Relaxed surfaces of LaMo6Te8 (R-3)

Miller indices refer to the conventional cell with roughly a = 10.2 Å, c = 12.8 Å. A slab's termination, or an adsorbate's site, needn't be the most stable one. Unless it was free, the lattice is the bulk crystal's, which may come from another functional.

A (10-11) slab (4 La, 24 Mo and 32 Te atoms), relaxed in RPBE with the first 30 atoms held:
60
Lattice="7.3426 0 0 0.2903 14.6823 0 0 0 30.3196" pbc="T T F"
Mo 2.014 3.201 11.929
Mo 2.16 10.543 11.929
Mo 3.424 5.552 12.039
Mo 3.569 12.893 12.039
Te 6.632 1.931 12.347
Te 6.777 9.272 12.347
Te 2.939 0.943 13.317
Mo 4.392 3.338 13.289
Te 3.084 8.285 13.317
Mo 4.537 10.679 13.289
Te 5.785 5.672 13.383
Te 5.93 13.013 13.383
Te 2.062 4.654 14.323
Te 2.207 11.995 14.323
La 0.145 0.142 15.16
La 0.29 7.483 15.16
Te 5.716 2.972 15.996
Te 5.862 10.313 15.996
Te 1.993 1.954 16.937
Te 2.138 9.295 16.937
Mo 3.386 4.288 17.031
Te 4.839 6.682 17.003
Mo 3.531 11.629 17.031
Te 4.984 14.024 17.003
Te 1.146 5.695 17.972
Te 1.292 13.036 17.972
Mo 4.354 2.074 18.281
Mo 4.499 9.415 18.281
Mo 5.764 4.424 18.391
Mo 5.909 11.766 18.391
Te 5.462 3.194 8.493
Te 5.635 10.256 8.642
Te 2.056 2.11 9.146
La 6.861 0.623 9.528
Te 1.952 9.123 9.524
Te 4.526 13.847 9.558
Te 4.766 6.643 9.733
Mo 3.384 11.387 9.716
Mo 3.315 4.34 9.783
Te 1.127 12.697 10.544
Te 1.015 5.547 10.604
Mo 4.186 2.027 10.875
Mo 4.352 9.302 10.942
Mo 5.74 11.637 11.039
Mo 5.674 4.323 11.07
Mo 2.104 3.303 19.249
Mo 2.328 10.671 19.281
Mo 3.592 5.599 19.445
Mo 3.716 13.007 19.378
Te 6.763 2.079 19.716
Te 6.941 9.611 19.776
Mo 4.463 3.286 20.536
Te 3.012 0.983 20.586
Mo 4.684 10.921 20.604
La 0.917 7.002 20.791
Te 3.542 8.461 20.762
Te 6.117 13.185 20.796
Te 5.722 5.516 21.173
Te 2.434 12.052 21.677
Te 2.316 4.432 21.826

A (10-11) slab with C added as an adsorbate (1 C, 4 La, 24 Mo and 32 Te atoms), relaxed in RPBE with the first 31 atoms held:
61
Lattice="7.3426 0 0 0.2903 14.6823 0 0 0 30.3196" pbc="T T F"
Te 5.462 3.194 7.243
Te 5.635 10.256 7.392
Te 2.056 2.11 7.896
La 6.861 0.623 8.278
Te 1.952 9.123 8.274
Te 4.526 13.847 8.308
Mo 3.315 4.34 8.533
Te 4.766 6.643 8.483
Mo 3.384 11.387 8.466
Te 1.127 12.697 9.294
Te 1.015 5.547 9.354
Mo 4.186 2.027 9.625
Mo 4.352 9.302 9.692
Mo 5.674 4.323 9.82
Mo 5.74 11.637 9.789
Mo 2.014 3.201 10.679
Mo 2.16 10.543 10.679
Mo 3.424 5.552 10.789
Mo 3.569 12.893 10.789
Te 6.632 1.931 11.097
Te 6.777 9.272 11.097
Mo 4.392 3.338 12.039
Mo 4.537 10.679 12.039
Te 2.939 0.943 12.067
Te 5.785 5.672 12.133
Te 3.084 8.285 12.067
Te 5.93 13.013 12.133
Te 2.062 4.654 13.073
Te 2.207 11.995 13.073
La 0.145 0.142 13.91
La 0.29 7.483 13.91
Te 5.779 2.974 14.793
Te 5.892 10.299 14.762
Te 2.055 1.889 15.671
Te 2.183 9.22 15.666
Mo 3.45 4.218 15.816
Mo 3.535 11.58 15.754
Te 4.98 13.969 15.756
Te 4.896 6.625 15.885
Te 1.144 5.559 16.638
Te 1.274 12.973 16.713
Mo 4.533 9.389 17.045
Mo 4.419 2.01 17.061
Mo 5.9 11.767 17.185
Mo 5.854 4.389 17.285
Mo 2.149 3.212 18.016
Mo 2.305 10.614 17.987
Mo 3.683 12.935 18.137
Mo 3.616 5.507 18.254
Te 6.807 2.032 18.553
Te 6.927 9.546 18.577
C 5.487 5.236 19.174
Te 3.146 0.917 19.354
Mo 4.508 3.307 19.392
Te 3.304 8.289 19.409
Mo 4.599 10.798 19.366
La 0.347 6.591 19.49
Te 6.055 13.054 19.635
Te 2.362 11.966 20.404
Te 2.296 4.374 20.555
Te 5.83 5.032 21.343

A (10-11) slab (4 La, 24 Mo and 32 Te atoms), relaxed in RPBE with the first 31 atoms held:
60
Lattice="7.3426 0 0 0.2903 14.6823 0 0 0 30.3196" pbc="T T F"
Te 5.462 3.194 7.243
Te 5.635 10.256 7.392
Te 2.056 2.11 7.896
La 6.861 0.623 8.278
Te 1.952 9.123 8.274
Te 4.526 13.847 8.308
Mo 3.315 4.34 8.533
Te 4.766 6.643 8.483
Mo 3.384 11.387 8.466
Te 1.127 12.697 9.294
Te 1.015 5.547 9.354
Mo 4.186 2.027 9.625
Mo 4.352 9.302 9.692
Mo 5.674 4.323 9.82
Mo 5.74 11.637 9.789
Mo 2.014 3.201 10.679
Mo 2.16 10.543 10.679
Mo 3.424 5.552 10.789
Mo 3.569 12.893 10.789
Te 6.632 1.931 11.097
Te 6.777 9.272 11.097
Mo 4.392 3.338 12.039
Mo 4.537 10.679 12.039
Te 2.939 0.943 12.067
Te 5.785 5.672 12.133
Te 3.084 8.285 12.067
Te 5.93 13.013 12.133
Te 2.062 4.654 13.073
Te 2.207 11.995 13.073
La 0.145 0.142 13.91
La 0.29 7.483 13.91
Te 5.942 10.296 14.715
Te 5.73 2.983 14.826
Te 1.984 1.915 15.653
Te 2.252 9.191 15.657
Mo 3.578 11.569 15.705
Te 4.975 13.986 15.68
Mo 3.407 4.223 15.855
Te 4.902 6.597 16
Te 1.096 5.557 16.704
Te 1.32 12.951 16.655
Mo 4.333 1.958 17.041
Mo 4.619 9.406 17.012
Mo 5.956 11.806 17.105
Mo 5.728 4.279 17.365
Mo 2.063 3.183 18.021
Mo 2.385 10.613 17.966
Mo 3.732 12.955 18.076
Mo 3.542 5.476 18.296
Te 6.707 1.91 18.541
Te 7.012 9.628 18.514
Te 2.937 0.848 19.335
Mo 4.715 10.88 19.314
Mo 4.392 3.129 19.367
Te 3.528 8.388 19.449
La 0.841 6.907 19.488
Te 6.119 13.161 19.526
Te 5.663 5.359 20.085
Te 2.449 11.969 20.374
Te 2.218 4.311 20.601

A (10-11) slab with O added as an adsorbate (4 La, 24 Mo, 1 O and 32 Te atoms), relaxed in RPBE with the first 31 atoms held:
61
Lattice="7.3426 0 0 0.2903 14.6823 0 0 0 30.3196" pbc="T T F"
Te 5.462 3.194 7.243
Te 5.635 10.256 7.392
Te 2.056 2.11 7.896
La 6.861 0.623 8.278
Te 1.952 9.123 8.274
Te 4.526 13.847 8.308
Mo 3.315 4.34 8.533
Te 4.766 6.643 8.483
Mo 3.384 11.387 8.466
Te 1.127 12.697 9.294
Te 1.015 5.547 9.354
Mo 4.186 2.027 9.625
Mo 4.352 9.302 9.692
Mo 5.674 4.323 9.82
Mo 5.74 11.637 9.789
Mo 2.014 3.201 10.679
Mo 2.16 10.543 10.679
Mo 3.424 5.552 10.789
Mo 3.569 12.893 10.789
Te 6.632 1.931 11.097
Te 6.777 9.272 11.097
Mo 4.392 3.338 12.039
Mo 4.537 10.679 12.039
Te 2.939 0.943 12.067
Te 5.785 5.672 12.133
Te 3.084 8.285 12.067
Te 5.93 13.013 12.133
Te 2.062 4.654 13.073
Te 2.207 11.995 13.073
La 0.145 0.142 13.91
La 0.29 7.483 13.91
Te 5.751 2.948 14.684
Te 5.867 10.304 14.793
Te 2.097 1.874 15.7
Te 4.825 6.705 15.718
Te 2.114 9.282 15.687
Mo 3.422 4.239 15.753
Mo 3.528 11.604 15.798
Te 5.021 13.952 15.821
Te 1.162 5.631 16.7
Te 1.287 13.01 16.772
Mo 4.483 2.022 17.018
Mo 5.787 4.431 17.066
Mo 4.478 9.375 17.055
Mo 5.9 11.722 17.247
Mo 2.332 3.273 18.041
Mo 2.27 10.642 18.021
Mo 3.645 5.59 18.092
Mo 3.71 12.939 18.196
Te 6.952 2.104 18.311
Te 6.868 9.394 18.619
O 5.552 5.556 18.897
Mo 4.846 3.575 19.329
Te 3.419 1.085 19.436
Te 3.182 8.302 19.406
Mo 4.575 10.753 19.396
Te 6.087 12.968 19.71
La 0.125 6.254 19.773
Te 2.364 11.992 20.441
Te 2.558 4.483 20.577
Te 6.37 3.8 21.623
